Relaxed structures: Fd-3m ScNi2(111) on P63/mmc Pr(0001)

4 cells of ScNi2(111) on 7 of Pr(0001), with [01-1] along [5-4-10]; the film is strained by +2.0% and +2.0% in the plane and −1.3% along its normal. The learned potential PET-MAD placed the film on the substrate, for up to three pairs of terminations. DFT then relaxed up to 6 Å on each side of the interface, with the rest of the substrate held and the rest of the film rigid, and the same atoms of each slab alone.

The interface (48 Ni, 28 Pr and 24 Sc atoms), relaxed in r2SCAN+rVV10:
100
Lattice="-1.8636 9.6834 0 -7.4543 -6.4556 0 0 0 34.56" pbc="T T F"
Pr -7.449 -4.309 6.801
Pr -5.586 -1.082 6.801
Pr -1.859 -1.082 6.801
Pr -7.449 2.146 6.801
Pr -3.722 2.146 6.801
Pr -5.586 5.374 6.801
Pr -1.859 5.374 6.801
Pr -5.581 -3.237 9.587
Pr -7.445 -0.009 9.587
Pr -3.718 -0.009 9.587
Pr -9.308 3.219 9.587
Pr -5.581 3.219 9.587
Pr -1.854 3.219 9.587
Pr -3.718 6.447 9.587
Pr -1.883 5.462 12.539
Pr -7.459 -4.237 12.559
Pr -5.571 -1.005 12.568
Pr -7.46 2.215 12.614
Pr -3.68 2.201 12.589
Pr -5.593 5.508 12.637
Pr -1.859 -0.995 12.796
Pr -7.525 -2.059 15.472
Pr -5.563 1.219 15.51
Pr -7.534 4.314 15.485
Pr -3.865 4.425 15.48
Pr -4.016 -1.936 15.907
Pr -1.695 1.25 15.866
Pr -1.925 7.359 15.853
Ni -6.491 -3.256 17.806
Ni -6.986 -0.772 17.832
Ni -7.462 1.631 17.838
Ni -3.316 2.414 17.819
Ni -1.446 4.009 17.831
Ni -6.036 5.625 17.828
Ni -2.848 -0.066 17.931
Ni -4.121 7.254 17.912
Ni -2.373 8.97 17.931
Ni -5.146 0.704 17.998
Ni -7.972 4.088 18.018
Ni -3.655 4.859 18.009
Sc -5.597 3.218 18.92
Sc -0.957 1.668 19.148
Sc -1.818 6.435 19.138
Sc -4.705 -1.671 19.176
Ni -7.462 -2.168 19.732
Ni -3.71 1.097 19.786
Ni -8.392 2.639 19.79
Ni -4.704 5.928 19.783
Sc -5.583 -4.348 20.241
Sc -1.869 -1.084 20.242
Sc -6.519 0.556 20.239
Sc -2.841 3.753 20.24
Ni -7.468 -5.924 21.689
Ni -7.934 -3.509 21.677
Ni -3.747 -2.694 21.703
Ni -6.067 -1.893 21.679
Ni -8.398 -1.084 21.673
Ni -4.207 -0.282 21.685
Ni -8.862 1.323 21.701
Ni -2.331 1.34 21.7
Ni -4.679 2.155 21.691
Ni -6.988 2.949 21.694
Ni -5.141 4.552 21.689
Ni -3.268 6.177 21.684
Sc -5.604 -4.311 23.165
Sc -1.877 -1.083 23.165
Sc -6.536 0.531 23.165
Sc -2.809 3.759 23.165
Ni -4.672 -1.622 23.64
Ni -0.945 1.606 23.64
Ni -5.604 3.22 23.64
Ni -1.877 6.447 23.64
Sc -7.468 -2.159 24.04
Sc -3.741 1.069 24.04
Sc -8.4 2.683 24.04
Sc -4.673 5.911 24.04
Ni -7.003 -4.582 25.595
Ni -5.135 -2.967 25.596
Ni -3.276 -1.354 25.595
Ni -5.598 -0.551 25.595
Ni -7.935 0.259 25.595
Ni -1.408 0.261 25.596
Ni -6.067 1.875 25.596
Ni -1.871 2.676 25.595
Ni -4.208 3.487 25.595
Ni -6.53 4.29 25.595
Ni -2.34 5.103 25.596
Ni -2.803 7.518 25.595
Sc -7.461 -2.156 26.949
Sc -3.734 1.072 26.949
Sc -8.393 2.686 26.949
Sc -4.666 5.914 26.949
Ni -5.6 -4.313 27.517
Ni -1.873 -1.085 27.517
Ni -6.532 0.529 27.517
Ni -2.805 3.757 27.517
Sc -4.668 -1.62 27.956
Sc -0.941 1.608 27.956
Sc -5.6 3.222 27.956
Sc -1.873 6.45 27.956

The strained slab of Fd-3m ScNi2(111) alone (48 Ni and 24 Sc atoms), relaxed in r2SCAN+rVV10:
72
Lattice="-1.8636 9.6834 0 -7.4543 -6.4556 0 0 0 23.04" pbc="T T F"
Ni -7.202 -3.82 6.524
Ni -7.674 -1.368 6.518
Ni -3.475 -0.592 6.524
Ni -5.834 0.225 6.524
Ni -8.134 1.022 6.524
Ni -3.946 1.86 6.518
Ni -8.605 3.474 6.518
Ni -2.107 3.453 6.524
Ni -4.407 4.25 6.524
Ni -6.766 5.067 6.524
Ni -4.878 6.702 6.518
Ni -3.038 8.295 6.524
Sc -5.349 -2.188 7.613
Sc -1.622 1.039 7.615
Sc -6.28 2.653 7.613
Sc -2.553 5.881 7.613
Ni -8.145 -2.728 8.353
Ni -4.417 0.5 8.353
Ni -9.076 2.114 8.353
Ni -5.349 5.342 8.352
Sc -6.28 -4.88 8.782
Sc -2.554 -1.653 8.782
Sc -7.213 -0.038 8.782
Sc -3.486 3.19 8.782
Ni -4.42 -3.262 10.26
Ni -6.743 -2.458 10.261
Ni -4.886 -0.85 10.257
Ni -0.693 -0.035 10.26
Ni -3.016 0.77 10.261
Ni -5.352 1.579 10.26
Ni -7.675 2.384 10.261
Ni -1.159 2.378 10.257
Ni -5.817 3.992 10.257
Ni -1.625 4.807 10.26
Ni -3.948 5.612 10.261
Ni -2.09 7.22 10.257
Sc -6.283 -4.881 11.725
Sc -2.556 -1.654 11.725
Sc -7.215 -0.04 11.725
Sc -3.488 3.188 11.725
Ni -5.351 -2.193 12.199
Ni -1.623 1.035 12.199
Ni -6.282 2.649 12.199
Ni -2.555 5.877 12.199
Sc -8.146 -2.73 12.6
Sc -4.419 0.498 12.6
Sc -9.078 2.112 12.6
Sc -5.351 5.34 12.6
Ni -7.682 -5.153 14.155
Ni -5.814 -3.538 14.156
Ni -3.955 -1.925 14.155
Ni -6.276 -1.122 14.155
Ni -8.614 -0.311 14.155
Ni -2.087 -0.31 14.156
Ni -6.746 1.304 14.156
Ni -2.549 2.106 14.155
Ni -4.886 2.917 14.155
Ni -7.208 3.72 14.155
Ni -3.018 4.532 14.156
Ni -3.481 6.947 14.155
Sc -8.139 -2.727 15.509
Sc -4.412 0.501 15.509
Sc -9.071 2.115 15.509
Sc -5.344 5.343 15.509
Ni -6.278 -4.883 16.077
Ni -2.551 -1.656 16.077
Ni -7.21 -0.042 16.077
Ni -3.483 3.186 16.077
Sc -5.347 -2.191 16.516
Sc -1.619 1.037 16.516
Sc -6.278 2.651 16.516
Sc -2.551 5.879 16.516

The interface (48 Ni, 28 Pr and 24 Sc atoms), relaxed in r2SCAN+rVV10:
100
Lattice="-1.8636 9.6834 0 -7.4543 -6.4556 0 0 0 34.56" pbc="T T F"
Pr -7.449 -4.309 6.805
Pr -5.586 -1.082 6.805
Pr -1.859 -1.082 6.805
Pr -7.449 2.146 6.805
Pr -3.722 2.146 6.805
Pr -5.586 5.374 6.805
Pr -1.859 5.374 6.805
Pr -5.581 -3.237 9.591
Pr -7.445 -0.009 9.591
Pr -3.718 -0.009 9.591
Pr -9.308 3.219 9.591
Pr -5.581 3.219 9.591
Pr -1.854 3.219 9.591
Pr -3.718 6.447 9.591
Pr -1.81 -1.064 12.461
Pr -3.705 2.149 12.627
Pr -7.377 2.221 12.568
Pr -5.46 5.319 12.66
Pr -1.774 5.464 12.723
Pr -7.465 -4.312 12.763
Pr -5.496 -1.122 12.78
Pr -1.733 8.088 15.436
Pr -3.252 -2.317 15.516
Pr -2.175 0.886 15.532
Pr -7.385 -2.005 15.732
Pr -5.735 1.102 15.653
Pr -3.378 4.274 15.69
Pr -7.42 4.698 15.709
Sc -4.722 -1.324 18.06
Sc -0.744 1.93 18.08
Sc -5.519 3.447 18.145
Sc -1.797 6.507 18.074
Ni -1.819 -0.876 18.179
Ni -5.543 -3.995 18.309
Ni -6.536 0.696 18.298
Ni -2.634 3.938 18.327
Sc -3.578 1.299 18.94
Sc -8.377 2.829 18.904
Sc -4.639 6.218 18.933
Sc -7.375 -1.925 19.154
Ni -6.891 -4.374 20.341
Ni -3.19 -1.106 20.283
Ni -5.527 -0.291 20.335
Ni -1.312 0.462 20.279
Ni -6.013 2.084 20.294
Ni -4.105 3.696 20.304
Ni -6.458 4.539 20.298
Ni -2.289 5.304 20.349
Ni -2.755 7.735 20.283
Ni -5.042 -2.732 20.367
Ni -7.875 0.491 20.358
Ni -1.79 2.885 20.373
Sc -3.666 1.286 21.85
Sc -8.311 2.904 21.831
Sc -4.593 6.115 21.845
Sc -7.387 -1.948 21.953
Ni -4.57 -1.368 22.277
Ni -0.852 1.796 22.278
Ni -5.522 3.443 22.265
Ni -1.819 6.676 22.278
Sc -5.504 -4.096 22.748
Sc -1.79 -0.861 22.727
Sc -6.454 0.774 22.745
Sc -2.741 3.973 22.754
Ni -7.384 -5.694 24.207
Ni -7.848 -3.285 24.208
Ni -3.657 -2.466 24.207
Ni -5.975 -1.662 24.21
Ni -8.316 -0.852 24.207
Ni -4.121 -0.057 24.208
Ni -8.78 1.557 24.208
Ni -2.248 1.566 24.21
Ni -4.588 2.376 24.207
Ni -6.907 3.18 24.21
Ni -5.053 4.784 24.208
Ni -3.18 6.408 24.21
Sc -5.517 -4.086 25.703
Sc -1.79 -0.859 25.703
Sc -6.449 0.755 25.703
Sc -2.722 3.983 25.703
Ni -7.382 -1.933 26.109
Ni -3.655 1.295 26.109
Ni -8.314 2.908 26.109
Ni -4.587 6.136 26.109
Sc -4.587 -1.396 26.856
Sc -0.859 1.832 26.856
Sc -5.518 3.446 26.856
Sc -1.791 6.673 26.856
Ni -6.434 -3.031 27.948
Ni -6.908 -0.564 27.949
Ni -2.707 0.196 27.948
Ni -5.08 1.019 27.948
Ni -7.366 1.81 27.948
Ni -3.181 2.663 27.949
Ni -1.353 4.247 27.948
Ni -7.84 4.277 27.949
Ni -3.639 5.038 27.948
Ni -6.012 5.861 27.948
Ni -4.113 7.505 27.949
Ni -2.285 9.088 27.948

The strained slab of Fd-3m ScNi2(111) alone (48 Ni and 24 Sc atoms), relaxed in r2SCAN+rVV10:
72
Lattice="-1.8636 9.6834 0 -7.4543 -6.4556 0 0 0 23.04" pbc="T T F"
Sc -4.456 -1.364 6.495
Sc -0.729 1.864 6.495
Sc -5.388 3.477 6.495
Sc -1.66 6.705 6.495
Ni -5.391 -4.064 6.954
Ni -1.664 -0.837 6.954
Ni -6.323 0.777 6.954
Ni -2.596 4.005 6.954
Sc -7.25 -1.9 7.582
Sc -3.523 1.328 7.582
Sc -8.182 2.942 7.582
Sc -4.455 6.17 7.582
Ni -6.8 -4.331 8.877
Ni -4.922 -2.707 8.879
Ni -3.073 -1.103 8.877
Ni -5.383 -0.303 8.877
Ni -7.732 0.51 8.877
Ni -1.195 0.521 8.879
Ni -5.854 2.135 8.879
Ni -1.656 2.925 8.877
Ni -4.005 3.738 8.877
Ni -6.315 4.538 8.877
Ni -2.126 5.363 8.879
Ni -2.587 7.766 8.877
Sc -7.256 -1.911 10.447
Sc -3.529 1.317 10.447
Sc -8.188 2.931 10.447
Sc -4.461 6.159 10.447
Ni -4.458 -1.365 10.843
Ni -0.731 1.863 10.843
Ni -5.39 3.477 10.843
Ni -1.663 6.705 10.843
Sc -5.389 -4.053 11.296
Sc -1.662 -0.826 11.296
Sc -6.321 0.788 11.296
Sc -2.594 4.016 11.296
Ni -7.257 -5.661 12.774
Ni -7.721 -3.253 12.775
Ni -3.53 -2.434 12.774
Ni -5.848 -1.629 12.777
Ni -8.188 -0.82 12.774
Ni -3.994 -0.025 12.775
Ni -8.653 1.589 12.775
Ni -2.121 1.598 12.777
Ni -4.461 2.408 12.774
Ni -6.78 3.212 12.777
Ni -4.926 4.817 12.775
Ni -3.053 6.44 12.777
Sc -5.39 -4.054 14.27
Sc -1.663 -0.826 14.27
Sc -6.322 0.788 14.27
Sc -2.595 4.016 14.27
Ni -7.255 -1.901 14.675
Ni -3.528 1.327 14.675
Ni -8.187 2.941 14.675
Ni -4.459 6.169 14.675
Sc -4.459 -1.364 15.422
Sc -0.732 1.864 15.422
Sc -5.391 3.478 15.422
Sc -1.664 6.706 15.422
Ni -6.307 -2.999 16.515
Ni -6.781 -0.532 16.515
Ni -2.58 0.229 16.515
Ni -4.953 1.051 16.515
Ni -7.239 1.843 16.515
Ni -3.054 2.696 16.515
Ni -7.713 4.31 16.515
Ni -1.226 4.279 16.515
Ni -3.512 5.071 16.515
Ni -5.885 5.893 16.515
Ni -3.986 7.538 16.515
Ni -2.158 9.121 16.515

The interface (48 Ni, 28 Pr and 24 Sc atoms), relaxed in r2SCAN+rVV10:
100
Lattice="-1.8636 9.6834 0 -7.4543 -6.4556 0 0 0 34.56" pbc="T T F"
Pr -7.449 -4.309 6.575
Pr -5.586 -1.082 6.575
Pr -1.859 -1.082 6.575
Pr -7.449 2.146 6.575
Pr -3.722 2.146 6.575
Pr -5.586 5.374 6.575
Pr -1.859 5.374 6.575
Pr -5.581 -3.237 9.361
Pr -7.445 -0.009 9.361
Pr -3.718 -0.009 9.361
Pr -9.308 3.219 9.361
Pr -5.581 3.219 9.361
Pr -1.854 3.219 9.361
Pr -3.718 6.447 9.361
Pr -2.014 7.51 12.146
Pr -7.401 -2.418 12.171
Pr -5.428 1.15 12.172
Pr -1.843 0.996 12.298
Pr -3.685 -2.124 12.681
Pr -3.655 4.141 12.721
Pr -7.546 4.248 12.741
Pr -7.451 -0.063 14.273
Pr -4.02 0.635 15.587
Pr -2.187 9.083 15.584
Pr -5.316 -2.651 15.726
Pr -6.231 3.155 15.716
Pr -1.2 3.244 15.668
Pr -3.424 5.957 15.707
Sc -7.471 0.02 17.238
Sc -6.539 -4.878 17.6
Sc -2.812 -1.548 17.607
Sc -3.726 3.25 17.617
Ni -7.003 -2.406 18.509
Ni -5.146 -0.786 18.52
Ni -5.603 1.632 18.512
Ni -7.928 2.431 18.524
Ni -1.877 4.876 18.518
Ni -2.344 7.287 18.515
Ni -4.682 -3.198 18.624
Ni -0.965 0.047 18.605
Ni -3.249 0.841 18.614
Ni -1.418 2.417 18.618
Ni -6.069 4.053 18.64
Ni -4.199 5.678 18.627
Sc -7.476 0.029 20.083
Sc -6.538 -4.801 20.315
Sc -2.814 -1.588 20.321
Sc -3.748 3.26 20.326
Ni -4.694 0.565 20.495
Ni -0.947 3.818 20.496
Ni -5.609 5.414 20.542
Ni -1.87 8.634 20.496
Sc -5.63 -2.089 20.987
Sc -1.88 1.107 21.021
Sc -6.555 2.69 20.985
Sc -2.782 5.958 20.986
Ni -7.485 -3.72 22.495
Ni -7.941 -1.307 22.467
Ni -3.759 -0.497 22.498
Ni -6.084 0.296 22.465
Ni -8.403 1.102 22.463
Ni -4.222 1.897 22.499
Ni -8.875 3.514 22.5
Ni -2.337 3.535 22.498
Ni -4.694 4.346 22.512
Ni -6.996 5.149 22.511
Ni -5.15 6.74 22.514
Ni -3.267 8.37 22.496
Sc -5.614 -2.121 23.985
Sc -1.887 1.107 23.985
Sc -6.546 2.72 23.985
Sc -2.819 5.948 23.985
Ni -6.546 -4.809 24.426
Ni -2.819 -1.581 24.426
Ni -7.478 0.033 24.426
Ni -3.751 3.26 24.426
Sc -4.682 0.568 24.881
Sc -0.955 3.796 24.881
Sc -5.614 5.41 24.881
Sc -1.887 8.638 24.881
Ni -6.085 -3.461 26.343
Ni -4.216 -1.856 26.342
Ni -6.542 -1.039 26.344
Ni -2.357 -0.234 26.343
Ni -7.016 1.38 26.343
Ni -0.489 1.372 26.342
Ni -2.815 2.189 26.344
Ni -5.148 2.986 26.342
Ni -7.474 3.803 26.344
Ni -3.289 4.608 26.343
Ni -1.421 6.214 26.342
Ni -3.747 7.031 26.344
Sc -4.679 0.566 27.81
Sc -0.952 3.794 27.81
Sc -5.611 5.408 27.81
Sc -1.884 8.636 27.81
Ni -5.609 -2.116 28.2
Ni -1.882 1.112 28.2
Ni -6.54 2.726 28.2
Ni -2.813 5.954 28.2

The strained slab of Fd-3m ScNi2(111) alone (48 Ni and 24 Sc atoms), relaxed in r2SCAN+rVV10:
72
Lattice="-1.8636 9.6834 0 -7.4543 -6.4556 0 0 0 24" pbc="T T F"
Sc -6.602 -4.759 6.593
Sc -2.875 -1.531 6.593
Sc -7.534 0.083 6.593
Sc -3.807 3.311 6.593
Ni -4.753 -3.132 7.859
Ni -7.049 -2.337 7.86
Ni -5.213 -0.746 7.869
Ni -1.026 0.096 7.859
Ni -3.322 0.89 7.86
Ni -5.685 1.71 7.859
Ni -7.981 2.504 7.86
Ni -1.486 2.481 7.869
Ni -6.145 4.095 7.869
Ni -1.958 4.937 7.859
Ni -4.254 5.732 7.86
Ni -2.418 7.323 7.869
Sc -6.602 -4.755 9.388
Sc -2.875 -1.527 9.388
Sc -7.534 0.087 9.388
Sc -3.807 3.315 9.388
Ni -4.737 0.629 9.759
Ni -1.01 3.857 9.759
Ni -5.669 5.471 9.759
Ni -1.942 8.699 9.759
Sc -5.669 -2.06 10.247
Sc -1.942 1.167 10.247
Sc -6.601 2.781 10.247
Sc -2.873 6.009 10.247
Ni -7.07 -6.104 11.721
Ni -5.199 -4.484 11.72
Ni -7.539 -3.673 11.719
Ni -3.343 -2.876 11.721
Ni -8.002 -1.262 11.721
Ni -1.472 -1.256 11.72
Ni -3.812 -0.445 11.719
Ni -6.131 0.358 11.72
Ni -8.47 1.168 11.719
Ni -4.275 1.966 11.721
Ni -2.404 3.586 11.72
Ni -4.743 4.396 11.719
Sc -5.672 -2.066 13.211
Sc -1.945 1.161 13.211
Sc -6.604 2.775 13.211
Sc -2.877 6.003 13.211
Ni -6.604 -4.754 13.651
Ni -2.877 -1.526 13.651
Ni -7.536 0.088 13.651
Ni -3.809 3.316 13.651
Sc -4.74 0.623 14.106
Sc -1.013 3.851 14.106
Sc -5.672 5.465 14.106
Sc -1.945 8.693 14.106
Ni -6.143 -3.406 15.568
Ni -4.275 -1.801 15.567
Ni -6.6 -0.984 15.569
Ni -2.415 -0.179 15.568
Ni -7.074 1.435 15.568
Ni -0.547 1.427 15.567
Ni -2.873 2.244 15.569
Ni -5.206 3.041 15.567
Ni -7.532 3.858 15.569
Ni -3.347 4.663 15.568
Ni -1.479 6.269 15.567
Ni -3.805 7.086 15.569
Sc -4.737 0.621 17.035
Sc -1.01 3.849 17.035
Sc -5.669 5.463 17.035
Sc -1.942 8.691 17.035
Ni -5.667 -2.061 17.425
Ni -1.94 1.167 17.425
Ni -6.599 2.781 17.425
Ni -2.872 6.009 17.425
